Relaxed structures: P-3m1 MgO2H2(0001) on Pnma MoO3(100)

5 cells of MgO2H2(0001) on 3 of MoO3(100), with [1-100] along [011]; the film is strained by +4.7% and −2.2% in the plane and +0.0% along its normal. The learned potential PET-MAD placed the film on the substrate, for up to three pairs of terminations. DFT then relaxed up to 6 Å on each side of the interface, with the rest of the substrate held and the rest of the film rigid, and the same atoms of each slab alone.

The interface (40 H, 20 Mg, 18 Mo and 94 O atoms), relaxed in r2SCAN+rVV10:
172
Lattice="3.6869 3.9015 0 -7.3737 3.9015 0 0 0 53.76" pbc="T T F"
O -6.455 4.014 7.161
O -2.768 4.014 7.161
O 0.919 4.014 7.161
Mo -6.454 4.184 8.817
Mo -2.767 4.184 8.817
Mo 0.919 4.184 8.817
O -2.769 2.015 9.034
O 0.918 2.015 9.034
O -2.769 5.917 9.034
O -4.612 3.886 9.358
O -0.925 3.886 9.358
O 2.762 3.886 9.358
O -6.456 3.903 11.195
O -2.769 3.903 11.195
O 0.917 3.903 11.195
O -0.927 1.88 11.495
O -4.614 5.781 11.495
O -0.927 5.781 11.495
Mo -4.61 3.609 11.723
Mo -0.923 3.609 11.723
Mo 2.764 3.609 11.723
O -4.609 3.767 13.387
O -0.922 3.767 13.387
O 2.765 3.767 13.387
O -2.765 1.817 13.982
O 0.922 1.817 13.982
O -2.765 5.718 13.982
Mo -2.765 1.651 15.648
Mo 0.922 1.651 15.648
Mo -2.765 5.553 15.648
O -6.452 3.819 15.871
O -2.765 3.819 15.871
O 0.922 3.819 15.871
O -0.922 1.95 16.179
O -4.609 5.852 16.179
O -0.922 5.852 16.179
O -2.765 1.951 17.999
O 0.922 1.951 17.999
O -2.765 5.853 17.999
O -4.609 3.984 18.307
O -0.922 3.984 18.307
O 2.765 3.984 18.307
Mo -0.922 2.25 18.53
Mo -4.609 6.152 18.53
Mo -0.922 6.152 18.53
O -0.922 2.085 20.196
O -4.609 5.986 20.196
O -0.922 5.986 20.196
O -6.452 4.035 20.791
O -2.765 4.035 20.791
O 0.922 4.035 20.791
Mo -6.452 4.199 22.453
Mo -2.765 4.2 22.452
Mo 0.922 4.2 22.453
O -2.765 2.028 22.678
O 0.922 2.028 22.677
O -2.766 5.929 22.678
O -4.609 3.906 22.987
O -0.922 3.908 22.987
O 2.765 3.908 22.987
O -6.455 3.886 24.808
O -2.767 3.886 24.806
O 0.917 3.887 24.806
O -0.926 1.879 25.142
O -4.611 5.783 25.136
O -0.923 5.785 25.145
Mo -4.611 3.634 25.345
Mo -0.925 3.63 25.344
Mo 2.762 3.631 25.344
O -4.607 3.799 27.013
O -0.925 3.785 27.014
O 2.756 3.777 27.015
H -0.241 0.981 28.848
H -2.345 3.4 28.843
H 0.508 4.131 28.845
H -4.612 5.708 28.837
H -1.604 6.554 28.842
O -0.189 1.063 29.802
O -2.401 3.399 29.799
O 0.55 4.181 29.801
O -4.614 5.741 29.795
O -1.665 6.52 29.798
Mg -3.625 2.073 30.797
Mg -0.676 2.852 30.804
Mg 2.273 3.632 30.799
Mg -5.837 4.413 30.797
Mg -2.887 5.194 30.792
O -1.906 1.539 31.856
O 1.047 2.317 31.855
O -4.112 3.882 31.853
O -1.166 4.663 31.856
O -3.377 6.998 31.852
H -1.918 1.575 32.817
H 1.041 2.348 32.816
H -4.118 3.918 32.814
H -1.174 4.703 32.817
H -3.382 7.032 32.813
H -0.186 1.009 33.429
H -2.392 3.354 33.429
H 0.554 4.128 33.429
H -4.605 5.691 33.429
H -1.656 6.475 33.429
O -0.186 1.034 34.391
O -2.399 3.375 34.391
O 0.551 4.156 34.391
O -4.611 5.716 34.391
O -1.661 6.497 34.391
Mg -3.626 2.063 35.421
Mg -0.676 2.843 35.421
Mg 2.273 3.623 35.421
Mg -5.838 4.404 35.421
Mg -2.888 5.184 35.421
O -1.904 1.529 36.449
O 1.046 2.309 36.449
O -4.116 3.87 36.449
O -1.167 4.65 36.449
O -3.379 6.991 36.449
H -1.906 1.553 37.414
H 1.043 2.334 37.414
H -4.119 3.894 37.414
H -1.169 4.675 37.414
H -3.381 7.016 37.414
H -0.181 1.009 37.998
H -2.393 3.35 37.998
H 0.557 4.13 37.998
H -4.605 5.691 37.998
H -1.655 6.471 37.998
O -0.186 1.034 38.963
O -2.399 3.375 38.963
O 0.551 4.156 38.963
O -4.611 5.716 38.963
O -1.661 6.497 38.963
Mg -3.626 2.063 39.993
Mg -0.676 2.843 39.993
Mg 2.273 3.623 39.993
Mg -5.838 4.404 39.993
Mg -2.888 5.184 39.993
O -1.904 1.529 41.021
O 1.046 2.309 41.021
O -4.116 3.87 41.021
O -1.167 4.65 41.021
O -3.379 6.991 41.021
H -1.906 1.553 41.986
H 1.043 2.334 41.986
H -4.119 3.894 41.986
H -1.169 4.675 41.986
H -3.381 7.016 41.986
H -0.188 0.999 42.623
H -2.4 3.34 42.623
H 0.549 4.121 42.623
H -4.612 5.681 42.623
H -1.663 6.461 42.623
O -0.192 1.034 43.582
O -2.404 3.374 43.582
O 0.545 4.155 43.582
O -4.616 5.715 43.582
O -1.667 6.496 43.582
Mg -3.632 2.062 44.618
Mg -0.682 2.842 44.618
Mg 2.267 3.623 44.618
Mg -5.844 4.403 44.618
Mg -2.894 5.183 44.618
O -1.907 1.521 45.631
O 1.042 2.301 45.631
O -4.12 3.862 45.631
O -1.17 4.642 45.631
O -3.382 6.983 45.631
H -1.907 1.55 46.586
H 1.043 2.331 46.586
H -4.119 3.891 46.586
H -1.169 4.671 46.586
H -3.381 7.012 46.586

The strained slab of P-3m1 MgO2H2(0001) alone (40 H, 20 Mg and 40 O atoms), relaxed in r2SCAN+rVV10:
100
Lattice="3.6869 3.9015 0 -7.3737 3.9015 0 0 0 32" pbc="T T F"
H -0.179 0.999 7.12
H -2.39 3.339 7.12
H 0.558 4.119 7.12
H -4.603 5.68 7.12
H -1.654 6.46 7.12
O -0.185 1.037 8.075
O -2.397 3.378 8.076
O 0.552 4.158 8.075
O -4.609 5.719 8.076
O -1.66 6.499 8.076
Mg -3.624 2.06 9.098
Mg -0.674 2.84 9.099
Mg 2.275 3.621 9.098
Mg -5.836 4.401 9.099
Mg -2.887 5.181 9.099
O -1.902 1.529 10.133
O 1.047 2.31 10.133
O -4.114 3.87 10.132
O -1.165 4.651 10.133
O -3.377 6.991 10.133
H -1.91 1.559 11.094
H 1.042 2.339 11.094
H -4.12 3.899 11.093
H -1.171 4.681 11.094
H -3.384 7.022 11.094
H -0.184 1.003 11.723
H -2.394 3.344 11.723
H 0.554 4.123 11.723
H -4.607 5.684 11.723
H -1.659 6.465 11.723
O -0.188 1.032 12.684
O -2.4 3.373 12.684
O 0.549 4.154 12.684
O -4.613 5.714 12.684
O -1.663 6.494 12.684
Mg -3.627 2.06 13.714
Mg -0.678 2.841 13.714
Mg 2.272 3.621 13.714
Mg -5.839 4.401 13.714
Mg -2.89 5.182 13.714
O -1.906 1.527 14.742
O 1.044 2.307 14.742
O -4.118 3.868 14.742
O -1.168 4.648 14.742
O -3.38 6.989 14.742
H -1.908 1.551 15.707
H 1.041 2.332 15.707
H -4.12 3.892 15.707
H -1.171 4.672 15.707
H -3.383 7.013 15.707
H -0.183 1.007 16.291
H -2.395 3.348 16.291
H 0.555 4.128 16.291
H -4.607 5.689 16.291
H -1.657 6.469 16.291
O -0.188 1.032 17.256
O -2.4 3.373 17.256
O 0.549 4.154 17.256
O -4.613 5.714 17.256
O -1.663 6.494 17.256
Mg -3.627 2.06 18.286
Mg -0.678 2.841 18.286
Mg 2.272 3.621 18.286
Mg -5.839 4.401 18.286
Mg -2.89 5.182 18.286
O -1.906 1.527 19.314
O 1.044 2.307 19.314
O -4.118 3.868 19.314
O -1.168 4.648 19.314
O -3.38 6.989 19.314
H -1.908 1.551 20.279
H 1.041 2.332 20.279
H -4.12 3.892 20.279
H -1.171 4.672 20.279
H -3.383 7.013 20.279
H -0.19 0.997 20.916
H -2.402 3.338 20.916
H 0.547 4.118 20.916
H -4.614 5.679 20.916
H -1.665 6.459 20.916
O -0.194 1.031 21.875
O -2.406 3.372 21.875
O 0.544 4.152 21.875
O -4.618 5.713 21.875
O -1.669 6.493 21.875
Mg -3.633 2.06 22.911
Mg -0.684 2.84 22.911
Mg 2.266 3.62 22.911
Mg -5.846 4.401 22.911
Mg -2.896 5.181 22.911
O -1.909 1.519 23.924
O 1.04 2.299 23.924
O -4.121 3.86 23.924
O -1.172 4.64 23.924
O -3.384 6.981 23.924
H -1.908 1.548 24.88
H 1.041 2.328 24.88
H -4.12 3.889 24.88
H -1.171 4.669 24.88
H -3.383 7.01 24.88
